Relaxed surfaces of K3MgNa3Mn12Ga4As12Te4 (P-3m1)

Miller indices refer to the conventional cell with roughly a = 8.5 Å, c = 15.5 Å. A slab's termination, or an adsorbate's site, needn't be the most stable one. Unless it was free, the lattice is the bulk crystal's, which may come from another functional.

A (01-11) slab (24 As, 8 Ga, 6 K, 2 Mg, 24 Mn, 6 Na and 8 Te atoms, net moment 0.4 μB), relaxed in r2SCAN with the first 33 atoms held:
78
Lattice="8.4685 0 0 -4.2342 17.1462 0 0 0 28.5235" pbc="T T F"
As 2.145 3.548 11.928
As 6.323 3.548 11.928
K 4.234 6.245 12.022
Na -2.117 14.818 12.022
Na 2.117 14.818 12.022
As -2.145 8.942 12.116
As 2.145 8.942 12.116
Te 0 16.982 12.341
As 4.234 17.066 12.377
Mn 0 10.17 12.676
Ga 4.234 9.966 12.961
Mn 2.049 1.279 13.063
Mn 6.419 1.279 13.063
Ga 0 13.192 14.131
Mn 1.969 3.774 14.441
Mn 6.499 3.774 14.441
Mn 4.234 12.822 14.392
As -2.165 14.164 15.051
As 2.165 14.164 15.051
Te 4.234 5.028 15.299
As 0 5.13 15.276
K 2.117 7.806 15.328
K 6.351 7.806 15.328
Na 0 16.379 15.328
Mg 4.234 16.379 15.328
As 4.234 10.482 15.38
Te 0 10.584 15.356
As 2.069 1.448 15.605
As 6.399 1.448 15.605
Mn -2.265 11.838 16.214
Mn 2.265 11.838 16.214
Mn 0 2.791 16.263
Ga 4.234 2.42 16.524
Mn 0 9.938 8.147
Na 4.234 13.173 8.218
Te 0 2.282 8.278
As -1.97 11.251 8.531
As 1.97 11.251 8.531
Mn 2.055 0.673 8.619
Mn 6.413 0.673 8.619
Te 4.234 7.48 8.593
As 4.234 1.862 8.778
K 2.087 4.896 8.787
K 6.382 4.896 8.787
As -2.16 15.355 8.951
As 2.16 15.355 8.951
As 0 7.638 9.138
Mg 0 13.093 9.154
Mn -2.133 8.805 9.575
Mn 2.133 8.805 9.575
Mn 0 16.526 9.64
Ga 4.234 16.006 10.096
Mn -2.032 11.239 10.992
Mn 2.032 11.239 10.992
Mn 0 2.279 11.15
Ga 4.234 2.533 11.133
Te 4.234 12.658 11.712
As 0 12.555 11.782
Mn 4.234 13.24 17.473
Mn -2.007 14.545 17.537
Mn 2.007 14.545 17.537
Ga 0 5.967 17.588
Mn 4.234 5.65 17.959
As 4.234 15.681 18.02
Na 2.072 0.77 18.541
Na 6.397 0.77 18.541
As 2.056 6.781 18.602
As 6.413 6.781 18.602
Ga 0 13.038 18.602
As -2.232 12.151 18.768
As 2.232 12.151 18.768
As 4.234 3.076 18.864
Te 0 15.781 18.874
Mn 2.076 4.368 19.02
Mn 6.392 4.368 19.02
Te 0 2.759 19.297
K 0 9.312 19.303
Ga 4.234 13.93 20.235

A (01-11) slab (24 As, 8 Ga, 6 K, 2 Mg, 24 Mn, 6 Na and 8 Te atoms, net moment 2.8 μB), relaxed in r2SCAN with the first 33 atoms held:
78
Lattice="8.4685 0 0 -4.2342 17.1462 0 0 0 28.784" pbc="T T F"
Te 0 1.905 12.099
As 4.234 2.008 12.075
K 2.117 4.684 12.127
K 6.351 4.684 12.127
Mg 0 13.257 12.127
Na 4.234 13.257 12.127
As 0 7.359 12.18
Te 4.234 7.462 12.156
As -2.069 15.472 12.404
As 2.069 15.472 12.404
Mn -1.969 8.716 13.014
Mn 1.969 8.716 13.014
Mn 0 16.814 13.063
Ga 4.234 16.444 13.324
Mn -2.049 11.211 14.392
Mn 2.049 11.211 14.392
Ga 4.234 2.524 14.494
Mn 0 2.32 14.779
As 0 12.57 15.078
Te 4.234 12.654 15.114
As 2.145 3.548 15.34
As 6.323 3.548 15.34
K 4.234 6.245 15.433
Na -2.117 14.818 15.433
Na 2.117 14.818 15.433
As -2.145 8.942 15.527
As 2.145 8.942 15.527
Te 0 16.982 15.753
As 4.234 17.066 15.789
Mn 0 10.17 16.088
Ga 4.234 9.966 16.373
Mn 2.049 1.279 16.475
Mn 6.419 1.279 16.475
K 0.165 3.247 8.188
Te -0.191 9.371 8.289
Mn 2.179 8.28 8.393
Mn -0.003 16.185 8.464
As 4.312 9.503 8.628
Ga 4.222 16.535 8.594
As 2.136 0.403 8.694
As 6.322 0.42 8.696
Te 4.211 13.859 8.735
Na 1.944 11.634 8.826
As 6.478 5.78 8.881
As 2.2 5.906 8.931
Na -2.03 11.701 8.854
Mn 4.461 7.053 9.419
As -0.012 13.89 9.453
Ga 0.044 6.844 9.725
Mn -2.115 15.169 9.902
Mn 2.089 15.175 9.906
Mn -0.018 9.644 11.031
Ga 4.198 10.077 10.964
Mn 2.269 0.628 11.239
Mn 6.201 0.631 11.24
As -2.069 11.023 11.893
As 2.029 11.032 11.884
Mn 4.345 14.428 17.255
Ga 0.168 13.172 17.495
Mn -2.233 11.636 17.638
Mn 6.286 3.867 17.839
Mn 2.062 3.807 17.859
As -0.047 5.041 18.229
As -1.911 14.137 18.409
Mn 2.261 12.264 18.559
K 2.008 7.772 18.68
Mg 4.006 17.032 18.711
K 6.415 7.768 18.773
As 4.2 10.581 18.801
Te 4.168 5.175 18.887
Te 0.072 10.634 18.864
As 2 1.434 19
As 6.227 1.576 18.991
Na 0.005 16.49 18.993
Mn -0.079 2.761 19.232
As 2.865 14.557 19.255
Mn 4.747 12.907 19.63
Ga 4.095 2.59 20.423

A (10-11) slab (24 As, 8 Ga, 6 K, 2 Mg, 24 Mn, 6 Na and 8 Te atoms, net moment 0.6 μB), relaxed in r2SCAN with the first 51 atoms held:
78
Lattice="8.4685 0 0 -4.2342 17.1381 0 0 0 31.2095" pbc="T T F"
Ga 4.234 12.381 12.136
Mn 2.049 3.962 12.159
Mn 6.419 3.962 12.159
Mn 0 12.031 12.16
Mg 0 7.011 12.297
Na 4.234 7.011 12.297
K -2.117 15.58 12.297
K 2.117 15.58 12.297
Mn 0 1.991 12.434
Mn -2.049 10.06 12.435
Mn 2.049 10.06 12.435
Ga 4.234 1.642 12.458
As -2.145 12.379 13.464
As 2.145 12.379 13.464
As 0 4.298 13.644
Te 4.234 4.323 13.732
As 2.069 8.206 14.183
As 6.399 8.206 14.183
As 4.234 0.104 14.395
Te 0 0.187 14.459
Mn -1.969 10.583 15.237
Mn 1.969 10.583 15.237
Ga 4.234 8.115 15.517
Mn 4.234 2.354 15.572
Na 2.117 5.453 15.605
Na 6.351 5.453 15.605
Mn 0 8.552 15.638
K 4.234 14.022 15.605
Ga 0 2.791 15.692
Mn 2.265 0.323 15.972
Mn 6.203 0.323 15.972
Te 4.234 10.719 16.75
As 0 10.803 16.814
As 2.165 2.7 17.027
As 6.303 2.7 17.027
Te 0 6.584 17.478
As 4.234 6.609 17.565
As -2.145 15.666 17.746
As 2.145 15.666 17.746
Mn 2.185 0.847 18.774
Mn 6.283 0.847 18.774
Mn 4.234 8.915 18.775
Ga 0 9.265 18.751
Na 0 3.895 18.912
Mg 4.234 3.895 18.912
K -2.117 12.464 18.912
K 2.117 12.464 18.912
Mn 0 16.014 19.049
Mn 2.185 6.944 19.051
Mn 6.283 6.944 19.051
Ga 4.234 15.664 19.073
Te 4.262 3.81 7.525
As 0.016 3.025 8.076
K 4.247 0.624 8.656
Mn 0.005 5.204 9.131
Mn 2.098 3.428 9.274
Mn 6.414 3.42 9.305
Na 1.904 8.636 9.345
Ga 4.286 5.385 9.56
As 2.067 5.875 10.423
As 6.455 5.876 10.458
Te 4.261 9.986 10.712
As 2.17 1.64 11.093
As 6.303 1.621 11.103
As -0.015 9.644 11.132
As 2.08 9.303 20.041
As 4.222 1.28 20.066
As -2.077 9.286 20.052
Te 0.022 0.911 20.489
As 2.194 5.061 20.775
As 6.349 5.067 20.812
Ga 0.065 5.612 21.737
Na 6.127 2.303 21.887
Mn 4.253 5.886 21.881
Mn 2.132 7.647 21.891
Mn 6.399 7.644 21.922
As 4.26 8.136 22.905
Te 0.042 7.341 23.623
